Relaxed structures: amorphous Al0.9Mg0.1O1.05N0.26 on GaN

The learned potential PET-MAD made the insulator by melting and quenching. DFT then relaxed each cell, the stacks only partly.

A cell of the glass alone (Al51Mg6N15O60), relaxed in r2SCAN:
132
Lattice="11.9424 -0.1778 0.0876 -0.1778 11.357 0.0381 0.0876 0.0381 11.3874" pbc="T T T"
O 0.335 3.451 0.13
O 11.262 9.44 0.12
O 7.715 0.614 0.289
Al 9.23 4.382 0.473
Mg 0.328 5.545 0.521
Al 5.151 8.713 0.495
O 5.733 4.841 0.607
O 8.535 8.95 0.627
O 3.463 9.238 0.746
Al 2.988 10.898 0.896
O 4.602 0.479 1.131
O 9.757 2.807 1.211
O 11.629 0.691 1.34
Al 11.495 2.408 1.548
O 0.852 7.466 1.516
Al 8.432 1.618 1.595
Al 5.765 3.282 1.605
O 8.469 5.399 1.62
Al 5.396 6.136 1.714
Al 11.54 8.555 1.722
N 6.125 7.802 1.76
O 1.528 4.952 1.887
O 10.069 7.732 2.186
Al 8.185 8.02 2.183
O 2.378 0.07 2.308
O 4.127 3.167 2.299
N 7.157 2.54 2.525
Al 3.046 4.468 2.58
O 9.125 0.411 2.679
Mg 3.858 1.268 2.828
N 3.753 6.214 2.769
Al 2.101 7.28 2.836
O 11.779 9.837 2.851
O 6.098 5.201 3.172
Al 7.86 5.229 3.211
O 7.493 9.431 3.183
Mg 10.991 0.127 3.276
N 11.784 2.772 3.335
Al 0.592 4.762 3.374
O 10.877 5.195 3.442
Al 5.906 8.698 3.366
Al 1.342 10.485 3.509
Al 10.08 6.771 3.689
O 1.973 8.83 3.748
N 8.244 6.927 3.868
O 4.699 9.84 3.928
Al 8.243 10.765 3.976
O 2.133 3.897 4.148
Al 7.545 2.064 4.246
Al 4.987 6.052 4.242
Al 10.328 3.571 4.272
O 1.422 6.266 4.283
O 8.689 4.347 4.53
O 7.051 0.337 4.641
N 0.948 0.465 4.842
N 4.033 1.028 4.84
O 9.345 1.993 4.807
Al 0.858 2.517 4.849
N 5.608 7.632 4.886
O 9.602 10.25 4.909
O 10.879 7.552 4.985
Al 5.184 11.183 5.035
Al 2.514 5.213 5.332
O 6.618 2.997 5.426
Mg 0.82 8.076 5.351
O 4.301 5.081 5.517
Al 7.358 7.23 5.487
Al 4.191 8.738 5.453
Mg 4.804 2.595 5.844
Al 2.556 0.753 5.889
N 11.477 3.396 5.922
Al 10.015 8.814 5.883
Al 7.778 4.129 6.066
O 2.149 2.443 6.296
Al 10.108 2.219 6.4
N 2.662 8.223 6.352
O 4.85 10.081 6.413
Al 0.014 11.166 6.533
N 6.974 5.683 6.634
O 11.528 9.324 6.655
N 8.485 8.139 6.832
N 2.031 5.191 7.047
O 8.815 3.182 7.142
O 10.822 0.773 7.194
O 5.48 1.116 7.311
Al 0.249 4.603 7.308
Al 5.264 5.193 7.371
N 1.69 11.147 7.487
O 4.396 3.601 7.626
Al 2.612 6.865 7.651
Al 2.55 3.4 7.768
Al 2.378 9.409 7.763
Al 8.026 6.566 7.942
O 4.369 6.633 7.98
O 6.841 10.557 8.137
Al 5.053 10.736 8.065
O 11.485 5.734 8.186
Al 7.898 9.173 8.34
Al 7.052 1.015 8.47
O 0.999 3.524 8.608
Al 4.892 2.164 8.697
O 8.862 5.26 8.739
O 3.743 9.893 8.849
Al 10.414 1.064 8.922
O 8.687 1.269 8.917
O 6.668 2.831 8.86
O 6.989 7.709 8.942
O 1.96 7.994 8.884
O 3.103 1.969 8.958
Al 8.687 3.346 8.964
Al 1.909 0.62 9.15
O 10.443 2.88 9.264
O 5.886 5.192 9.263
Al 10.356 5.956 9.425
Al 5.478 6.885 9.365
O 5.561 0.669 9.598
O 9.901 7.596 9.603
N 0.082 0.98 9.734
O 8.837 9.987 9.739
Al 0.081 2.9 9.933
Mg 3.063 8.681 10.311
Al 6.437 3.979 10.455
O 8.19 3.796 10.672
O 4.675 7.549 10.707
Al 9.859 8.843 10.714
O 1.922 11.145 10.884
O 10.642 5.327 11.07
O 6.096 10.107 11.201
Al 7.808 10.325 11.221
Al 5.956 0.733 11.346
Al 0.13 11.338 11.325
O 5.798 2.548 11.355

A cell of the glass alone (Al51Mg6N15O60), relaxed in r2SCAN:
132
Lattice="10.9784 0.3475 0.0465 0.3475 11.9062 -0.1571 0.0465 -0.1571 11.5326" pbc="T T T"
O 9.614 9.837 0.114
Al 2.078 10.67 0.146
Al 8.293 3.923 0.243
N 7.285 7.937 0.201
O 7.178 2.527 0.315
Al 10.94 8.816 0.433
O 1.661 8.934 0.437
Al 7.866 9.711 0.424
O 0.766 1.608 0.566
Al 5.48 8.061 0.664
Al 0.466 3.358 0.79
Al 4.662 10.976 0.779
O 6.015 11.994 0.769
O 4.323 2.439 0.929
Al 3.83 4.078 0.96
Al 5.903 1.749 1.242
O 0.471 11.1 1.181
O 3.108 11.593 1.329
Al 10.112 1.126 1.413
O 9.772 3.171 1.407
O 2.413 6.612 1.424
O 2.082 3.681 1.47
N 8.125 5.194 1.544
O 5.431 9.546 1.514
Mg 2.616 1.599 1.622
O 5.496 6.693 1.719
Al 7.32 6.761 1.729
O 10.847 8.338 2.098
O 8.013 10.246 2.062
Al 1.666 8.015 2.289
O 4.355 4.603 2.649
Al 9.246 4.358 2.732
Mg 1.79 5.188 2.715
Al 0.998 10.772 2.819
O 10.776 5.223 2.946
O 6.327 1.932 2.977
O 2.362 9.516 3.049
Al 6.626 9.793 3.048
O 9.295 1.1 3.065
O 7.196 8.021 3.097
O 0.865 0.628 3.312
Al 5.013 6.165 3.31
Mg 9.409 9.095 3.263
O 3.492 1.766 3.64
Al 7.851 1.846 3.826
O 5.189 10.551 3.845
O 1.326 6.881 3.866
Al 3.926 3.486 3.971
O 6.486 5.853 4.237
O 4.04 7.32 4.236
N 10.835 10.532 4.206
Mg 5.238 0.697 4.252
Al 10.714 6.419 4.264
N 8.85 3.403 4.374
O 2.513 4.439 4.396
Al 2.111 1.037 4.487
Al 10.481 1.817 4.466
O 9.236 7.317 4.47
Al 3.705 9.676 4.506
O 7.873 10.026 4.542
Al 7.46 7.26 4.713
Al 9.246 11.271 4.91
O 7.242 0.666 5.083
O 2.773 11.32 5.098
Al 2.547 7.091 5.159
N 0.976 2.103 5.349
O 5.027 3.587 5.311
Mg 6.84 4.287 5.309
O 2.334 8.801 5.542
Al 1.154 10.083 5.473
Al 1.501 3.8 5.671
O 9.641 0.863 5.76
N 10.98 5.385 5.77
Al 9.485 4.301 6.093
Al 7.663 9.69 6.293
O 4.526 9.86 6.296
N 4.715 1.12 6.424
N 6.876 8.012 6.384
O 9.327 10.214 6.468
Al 4.001 11.575 6.57
O 2.212 6.304 6.718
Al 6.476 0.864 6.801
N 7.958 5.074 6.812
Al 4.349 2.967 6.871
O 2.62 3.327 7.03
O 0.858 10.606 7.14
Al 9.104 1.773 7.223
O 7.391 2.336 7.246
Al 0.494 5.917 7.211
N 10.162 3.16 7.329
Al 5.275 8.558 7.284
O 7.036 11.073 7.272
Mg 1.252 1.88 7.53
Al 7.641 6.692 7.602
Al 10.181 10.989 7.718
O 2.558 0.113 8.004
O 0.53 7.517 7.963
O 5.272 3.994 8.078
Al 2.437 7.385 8.232
Al 7.259 4.081 8.349
N 4.324 7.268 8.255
O 9.22 0.564 8.48
Al 1.997 10.716 8.541
O 11 5.344 8.7
N 8.605 7.73 8.729
O 2.608 9.108 8.8
O 5.569 9.621 8.825
Al 5.004 5.626 8.863
Al 10.248 3.696 9.058
Al 10.208 8.315 9.101
Al 6.698 11.031 9.077
N 6.761 5.82 9.177
O 10.305 10.074 9.188
O 0.522 2.108 9.41
O 6.582 0.833 9.48
Al 4.165 8.919 9.694
N 8.514 3.457 9.85
O 2.16 6.388 9.841
Al 7.664 7.077 10.096
O 1.437 11.257 10.129
Al 0.566 5.688 10.166
Al 7.924 1.647 10.294
O 7.741 10.451 10.386
Al 0.184 0.851 10.515
Al 9.478 10.96 10.48
O 10.708 7.518 10.649
O 3.858 10.235 10.857
O 4.335 7.688 10.986
O 4.058 4.954 11.107
N 9.432 0.763 11.179
O 11.121 4.707 11.188
Al 3.149 6.436 11.321

A cell of the glass alone (Al51Mg6N15O60), relaxed in r2SCAN:
132
Lattice="11.3108 -0.0218 0.1509 -0.0218 11.5649 0.0602 0.1509 0.0602 11.8466" pbc="T T T"
N 0.941 0.972 0.131
O 3.822 1.69 0.257
Mg 3.824 3.819 0.284
O 0.833 9.671 0.301
N 1.5 3.879 0.428
Al 5.472 1.138 0.47
O 8.532 4.023 0.489
O 8.575 6.682 0.539
O 9.6 11.538 0.62
Al 6.354 9.751 0.692
O 6.461 2.754 0.915
O 10.871 5.97 0.944
N 5.85 8.014 0.981
Al 8.845 9.972 0.992
Al 3.954 7.284 1.128
Al 1.175 5.495 1.258
O 1.995 7.099 1.295
Al 0.963 11.006 1.298
Al 1.016 2.399 1.387
Al 7.37 4.004 1.795
Al 9.789 7.108 1.786
O 9.668 8.82 1.994
O 7.337 10.527 1.997
Al 9.956 0.629 2.142
O 5.342 0.774 2.34
O 10.671 2.24 2.335
O 6.484 5.455 2.262
O 3.888 4.128 2.352
O 2.355 11.195 2.478
Al 6.227 7.277 2.563
O 2.273 2.207 2.766
Al 3.598 0.848 2.906
O 8.455 1.174 2.899
N 11.06 10.993 2.926
O 1.125 4.942 2.974
Al 6.934 0.264 3.117
Al 4.949 5.192 3.134
N 4.453 6.961 3.14
O 8.105 3.718 3.399
Al 2.503 3.877 3.393
N 9.93 6.501 3.446
Al 9.401 2.512 3.714
O 7.262 7.836 3.823
Mg 10.378 9.273 3.782
Al 1.141 11.33 3.846
Al 10.957 5.186 4.076
O 3.738 0.38 4.621
O 10.557 3.547 4.612
O 5.61 4.47 4.632
Al 8.685 7.111 4.553
Al 4.242 7.718 4.834
O 1.027 1.149 4.897
Al 7.374 4.376 4.878
O 5.002 9.29 4.98
N 6.805 11.545 5.022
N 2.783 4.491 5.154
Mg 7.073 9.312 5.17
O 1.276 10.168 5.168
O 9.473 1.505 5.379
O 9.261 8.65 5.356
O 2.523 7.657 5.518
Al 5.01 11.011 5.454
Al 11.099 2.217 5.743
O 11.281 5.746 5.734
N 8.164 5.818 5.777
Al 1.711 6.008 5.815
Al 7.791 1.276 6.026
O 7.368 3.05 5.982
Al 4.498 4.824 5.979
O 5.033 6.551 6.09
Al 1.879 0.15 6.179
Al 2.547 3.129 6.526
Al 1.911 9.108 6.476
O 0.812 3.006 6.803
Al 9.788 5.515 6.831
Al 6.72 6.582 6.876
O 2.897 1.408 7.029
N 7.146 8.372 7.148
O 2.858 10.472 7.109
Al 9.039 8.423 7.181
O 5.258 10.91 7.234
O 0.499 0.235 7.337
N 3.858 4.021 7.532
O 1.686 6.133 7.53
Al 7.715 3.504 7.732
O 9.461 3.996 7.765
O 6.613 5.021 7.846
O 9.906 6.979 7.774
O 0.785 8.939 7.816
O 7.719 1.67 7.864
Al 3.88 0.132 8.06
Al 6.271 9.705 8.113
O 9.564 9.749 8.134
Mg 1.124 1.775 8.368
Al 3.017 5.425 8.357
Al 11.159 10.403 8.414
O 5.056 1.43 8.669
Mg 0.362 7.146 8.708
O 7.2 10.868 9.011
Al 6.691 0.927 9.117
Al 4.207 2.94 9.074
O 3.919 6.677 9.164
O 5.183 9.222 9.425
Al 9.807 3.544 9.578
N 2.604 2.36 9.698
O 7.755 3.743 9.715
Al 6.412 5.023 9.677
O 11.383 2.712 9.815
O 2.198 5.001 9.828
Mg 8.814 10.322 9.869
O 10.689 11.196 9.946
O 3.303 11.276 9.929
Al 5.055 7.601 10.115
O 5.097 3.957 10.2
O 10.272 5.11 10.196
N 6.611 6.703 10.256
Al 1.45 3.571 10.471
O 1.299 7.334 10.472
Al 2.853 6.438 10.639
O 9.331 2.081 10.729
Al 4.241 10.02 10.731
O 6.74 1.328 10.848
Al 10.718 0.953 11.05
Al 2.751 1.111 10.962
Al 7.789 2.732 11.299
N 3.658 8.388 11.371
N 8.011 9.378 11.481
Al 7.42 7.609 11.58
Al 9.721 5.395 11.769
Al 1.815 8.344 11.799
O 3.979 5.868 11.921
O 5.261 10.893 11.931

A cell of the glass alone (Al51Mg6N15O60), relaxed in r2SCAN:
132
Lattice="11.3899 0.1451 0.0082 0.1451 11.6997 -0.029 0.0082 -0.029 11.5744" pbc="T T T"
O 1.289 10.111 -0.011
O 2.377 1.183 0.209
Al 6.577 3.1 0.319
O 5.31 8.497 0.316
Al 9.119 8.552 0.252
Mg 1.974 3.287 0.404
Al 6.386 9.827 0.616
Al 0.761 0.974 0.807
Al 9.634 2.451 0.778
Al 1.973 7.215 0.874
O 10.512 7.791 0.949
Al 8.38 5.165 1.049
O 11.376 2.656 1.11
Al 10.742 6.081 1.065
O 1.073 5.701 1.245
N 8.202 3.425 1.367
O 7.885 9.191 1.372
O 9.262 0.846 1.534
O 7.063 6.247 1.498
Mg 7.197 0.696 1.639
O 3.412 6.521 1.602
Al 1.858 10.123 1.649
O 5.812 11.155 1.556
N 5.698 2.75 1.922
Mg 4.325 8.164 2.065
O 1.422 8.444 2.108
O 0.742 11.49 2.092
O 9.654 5.519 2.321
O 3.467 10.088 2.315
N 2.586 3.524 2.537
Al 2.494 5.315 2.477
Al 10.39 11.598 2.562
O 10.227 9.808 2.667
Al 7.1 3.431 2.81
Al 4.213 2.769 2.922
Al 4.713 11.199 2.914
Al 8.51 9.391 3.086
Al 6.731 6.633 3.208
Al 11.433 8.588 3.202
O 7.801 11.034 3.374
O 4.194 1.086 3.571
O 6.799 4.925 3.774
N 5.211 7.465 3.818
N 8.233 7.581 3.834
Al 9.507 6.193 3.941
O 2.434 6.18 4.05
O 11.101 7.04 3.992
O 10.118 0.415 4.268
O 7.81 2.667 4.252
Al 1.934 3.183 4.363
O 5.423 10.547 4.408
O 0.585 9.402 4.657
O 3.974 3.367 4.852
Al 3.881 6.748 4.938
Al 8.821 1.456 5.004
N 0.62 4.253 4.966
Al 0.939 6.029 5.036
Al 5.207 8.899 5.043
O 9.131 9.727 5.012
O 2.034 1.62 5.123
Al 7.25 10.805 5.081
Al 7.498 4.193 5.234
Al 10.627 10.621 5.182
Al 3.758 1.56 5.261
N 9.108 5.038 5.398
Al 8.308 8.277 5.562
N 3.597 8.378 5.847
Al 1.789 8.87 5.934
Al 10.594 3.89 5.953
N 6.766 9.141 6.039
N 7.833 0.481 6.201
O 9.781 2.308 6.241
O 3.866 5.693 6.415
O 6.433 4.117 6.575
N 1.153 7.124 6.577
N 4.758 1.529 6.773
Al 4.507 3.95 6.781
O 9.298 7.518 6.761
O 10.706 11.041 6.849
O 2.032 10.335 6.879
Al 9.183 5.812 7.082
Al 6.461 1.111 7.321
Al 9.544 0.757 7.427
O 10.715 4.926 7.449
Al 2.832 6.743 7.498
Mg 3.724 9.562 7.658
O 2.97 3.166 7.845
Al 6.812 9.505 7.807
Al 0.901 11.264 7.928
Al 0.356 6.107 7.99
O 6.326 11.234 8.134
Al 3.568 1.536 8.17
Mg 10.277 8.817 8.157
O 11.048 1.25 8.294
O 7.212 2.404 8.462
O 5.034 4.421 8.479
O 8.213 5.405 8.53
O 8.417 9.43 8.503
Al 6.788 4.186 8.593
O 1.907 5.579 8.598
O 2.987 8.075 8.664
O 2.132 0.586 8.76
O 5.458 9.005 8.797
O 8.725 0.372 9.081
O 10.538 6.986 9.072
N 0.452 9.807 9.085
Al 2.241 3.972 9.23
Al 5.335 10.911 9.595
O 4.457 0.937 9.663
Al 11.13 2.084 9.818
Al 8.359 10.572 9.797
Al 8.06 1.806 9.893
Al 9.139 6.24 9.881
Al 1.999 9.21 9.954
O 0.928 3.173 10.052
N 3.644 10.209 10.057
Al 4.795 4.862 10.167
O 4.867 6.59 10.179
Al 4.279 8.236 10.15
Al 2.934 0.256 10.36
O 9.535 2.568 10.506
N 6.55 4.405 10.637
O 6.804 10.533 10.643
Al 11.236 10.64 10.64
O 3.281 4.123 10.672
O 8.21 7.484 10.723
O 11.248 0.663 10.929
O 2.549 7.911 11.041
O 9.595 10.037 10.979
O 7.111 1.48 11.295
Mg 6.408 6.768 11.325
O 9.679 5.387 11.359

A cell of the glass alone (Al51Mg6N15O60), relaxed in r2SCAN:
132
Lattice="12.0361 0.1288 -0.1419 0.1288 11.8714 0.3115 -0.1419 0.3115 11.8122" pbc="T T T"
Al 6.879 0.901 -0.009
N 3.685 5.661 0.259
O 0.186 5.464 0.363
O 7.024 6.328 0.399
Al 9.734 1.883 0.625
O 11.211 8.134 0.559
O 4.939 10.638 0.624
N 11.447 1.098 0.708
O 3.5 1.363 0.674
Al 6.671 9.623 0.681
O 1.797 7.937 0.8
Al 5.392 5.767 0.99
O 8.362 8.54 1.035
Mg 3.855 3.464 1.069
O 0.655 10.436 1.245
O 1.879 3.331 1.343
O 6.451 1.271 1.589
Al 3.072 6.87 1.556
Al 0.52 2.255 1.66
Al 9.916 4.077 1.738
O 5.595 4.209 1.694
Al 0.948 4.757 1.729
Al 8.16 6.871 1.712
Al 0.442 8.733 1.68
O 9.48 5.727 2.14
O 9.329 2.453 2.25
O 11.666 3.813 2.187
O 4.746 7.02 2.16
Al 4.622 10.285 2.326
Al 3.078 1.088 2.353
O 6.143 9.341 2.396
Al 0.189 11.652 2.498
O 1.347 0.938 2.643
O 1.812 6.029 2.593
O 3.312 9.322 2.893
Al 5.506 1.347 2.991
O 3.971 2.388 3.17
O 4.482 11.812 3.191
N 7.326 6.664 3.29
Al 5.923 7.788 3.31
Mg 6.481 4.636 3.379
O 0.055 8.29 3.362
O 11.243 11.023 3.477
Al 8.819 5.774 4.013
Al 1.023 6.869 3.95
O 8.229 4.144 4.08
Mg 8.475 2.283 4.178
O 6.407 1.746 4.425
Al 11.453 9.631 4.43
O 5.071 4.923 4.634
Al 3.485 8.875 4.601
Mg 3.971 3.432 4.835
O 2.161 7.784 4.847
N 5.118 8.012 4.934
O 0.55 5.706 5.094
N 9.829 6.466 5.291
O 10.048 9.358 5.534
Al 5.154 6.283 5.672
N 3.59 10.114 5.926
Al 6.652 0.984 5.991
O 0.376 10.003 6.041
O 8.418 1.277 6.093
Al 9.062 7.897 6.053
Al 11.248 5.636 6.156
O 7.397 8.519 6.23
Al 5.772 9.332 6.2
Mg 1.679 6.768 6.443
O 3.319 3.427 6.626
N 6.026 11.187 6.647
O 3.649 6.219 6.681
O 11.269 3.976 6.76
Al 2.003 9.937 6.819
Al 10.89 10.149 6.893
O 6.325 5.917 7.031
Al 4.202 11.106 7.325
O 5.935 1.49 7.644
Al 9.179 0.837 7.671
N 0.085 6.444 7.7
Al 6.962 7.487 7.73
Al 2.251 2.79 7.848
O 8.785 7.337 7.788
N 2.126 8.404 7.784
O 10.717 11.614 7.831
Al 3.73 4.874 7.918
Al 3.769 7.645 7.918
O 2.448 11.364 7.92
N 5.375 8.555 7.972
O 0.815 1.88 8.246
Al 11.36 3.036 8.178
N 10.955 9.075 8.335
Al 6.515 11.605 8.435
O 2.148 4.38 8.602
Al 6.574 5.017 8.618
O 9.885 2.211 8.726
O 5.098 3.978 8.702
Al 0.587 7.998 8.663
O 3.277 1.752 8.849
Al 5.003 2.209 8.95
Al 0.731 5.352 8.955
Al 9.882 7.76 9.033
N 8.165 11.724 9.018
Al 1.797 0.455 9.052
O 3.926 6.281 9.07
O 4.974 10.99 9.107
O 7.797 4.006 9.189
O 6.82 6.621 9.392
O 11.704 4.241 9.535
Al 11.235 10.514 9.476
Al 5.012 9.302 9.673
Al 8.89 3.072 10.071
O 1.386 6.643 10.098
O 10.812 6.733 10.142
O 0.349 11.694 10.163
O 0.506 8.986 10.345
O 8.83 8.304 10.402
O 3.578 8.555 10.404
Al 3.145 6.79 10.522
O 5.373 1.462 10.581
Al 8.638 11.794 10.73
Al 7.244 7.582 10.757
O 2.755 11.617 10.796
Al 10.937 5.109 10.888
O 6.205 9.004 10.961
Mg 2.185 9.747 11.113
N 10.187 10.83 11.075
N 8.413 1.65 11.153
Al 3.958 0.512 11.301
Al 0.168 7.414 11.33
Al 11.644 11.861 11.63
N 9.775 3.96 11.65
Al 9.594 9.202 11.758
O 7.372 11.342 11.928

A cell of the glass alone (Al51Mg6N15O60), relaxed in r2SCAN:
132
Lattice="11.8349 0.1152 -0.1393 0.1152 11.6833 0.0121 -0.1393 0.0121 11.6105" pbc="T T T"
Al 10.099 0.45 -0.108
O 4.099 0.94 0.127
Al 3.256 9.081 0.054
Al 7.677 10.994 0.168
O 11.296 10.821 0.439
O 9.483 4.643 0.521
O 6.417 7.902 0.457
Al 5.25 6.439 0.604
Al 10.442 9.269 0.729
Mg 10.194 2.943 0.996
O 6.092 2.577 1.094
O 6.7 5.085 1.103
Al 2.744 1.807 1.191
N 8.706 9.784 1.218
N 1.528 0.4 1.482
Al 5.311 1.007 1.461
Al 0.988 7.112 1.595
Al 8.366 5.307 1.726
Al 7.725 8.175 1.656
O 3.627 9.746 1.733
O 6.696 11.465 1.653
O 10.062 1.024 1.768
O 11.36 8.207 1.826
O 11.6 2.939 2.245
O 0.213 5.614 2.196
O 4.706 6.747 2.253
Al 0.085 1.064 2.436
O 2.327 3.263 2.353
Al 6.298 3.709 2.462
N 8.853 6.879 2.485
N 3.922 1.187 2.649
Al 10.67 6.832 2.742
Al 3.858 8.246 2.661
Al 2.973 11.274 2.659
Al 0.844 4.08 2.835
O 2.125 7.739 2.793
Al 7.712 10.45 2.783
O 8.012 4.096 2.985
O 4.731 4.295 2.983
N 7.099 8.795 3.331
Al 3.699 2.873 3.396
Al 9.753 0.844 3.505
Al 4.552 5.91 3.895
O 8.717 11.302 3.934
O 6.298 2.566 3.966
N 11.533 0.736 4.067
O 2.295 10.674 4.115
O 11.334 6.752 4.336
O 2.822 5.785 4.422
N 4.256 8.013 4.433
O 9.339 2.227 4.454
Al 7.921 3.151 4.497
Al 8.26 7.709 4.472
O 0.715 3.957 4.614
Al 2.487 7.532 4.625
Al 5.778 9.006 4.656
O 5.629 10.746 4.821
Mg 11.197 2.619 5.035
O 9.687 8.637 5.007
Al 1.075 11.323 5.13
N 3.497 3.15 5.186
O 5.508 5.252 5.287
Al 2.259 4.488 5.448
O 8.417 6.212 5.446
Mg 9.63 10.469 5.413
Al 5.466 3.202 5.492
Al 11.349 8.12 5.465
Mg 11.491 5.315 5.725
O 11.785 10.094 5.745
O 6.865 8.369 5.923
O 7.234 3.641 6.037
O 1.394 7.837 5.953
Al 7.033 5.412 6.172
Al 5.819 11.677 6.201
O 1.836 0.672 6.423
Al 3.248 1.826 6.42
O 10.575 3.793 6.508
N 5.138 1.637 6.624
O 11.147 7.026 6.942
N 1.545 5.141 6.988
O 9.666 10.858 7.313
Mg 9.299 6.416 7.447
Al 11.478 10.46 7.429
Al 1.108 6.849 7.455
O 6.486 10.644 7.488
Al 6.914 8.912 7.569
O 11.605 0.487 7.775
O 7.271 5.818 7.828
N 2.926 2.456 8.134
Al 10.519 3.524 8.233
Al 1.34 1.245 8.258
Al 1.813 3.96 8.341
O 8.408 8.178 8.3
Al 9.937 0.53 8.409
Al 4.831 1.976 8.53
O 9.346 2.148 8.709
O 11.594 9.342 8.676
N 0.387 2.887 8.915
O 5.906 8.124 8.907
O 4.419 0.277 8.957
O 6.661 1.332 8.957
O 9.805 4.938 9.026
Al 7.236 6.97 9.1
O 1.531 7.397 9.076
Al 6.212 11.358 9.118
Mg 9.614 9.417 9.33
O 2.556 4.964 9.672
Al 7.952 2 9.861
O 9.865 11.342 9.894
O 4.932 3.055 9.971
N 1.555 0.455 10.1
Al 0.384 8.314 10.247
Al 3.384 0.05 10.332
Al 2.513 6.607 10.353
N 6.779 10.245 10.37
O 7.567 3.597 10.458
Al 8.781 4.953 10.457
Al 0.729 2.137 10.553
Al 3.455 3.804 10.606
O 7.821 6.363 10.553
Al 5.52 8.849 10.583
O 4.075 10.086 10.639
O 10.553 8.46 10.805
N 3.916 7.524 11.14
O 11.022 1.897 11.213
O 8.215 0.967 11.34
Al 5.995 3.793 11.336
O 1.45 9.474 11.25
O 2.137 2.892 11.394
O 1.165 6.953 11.502
O 4.506 4.851 11.55
Al 0.939 11.147 11.569
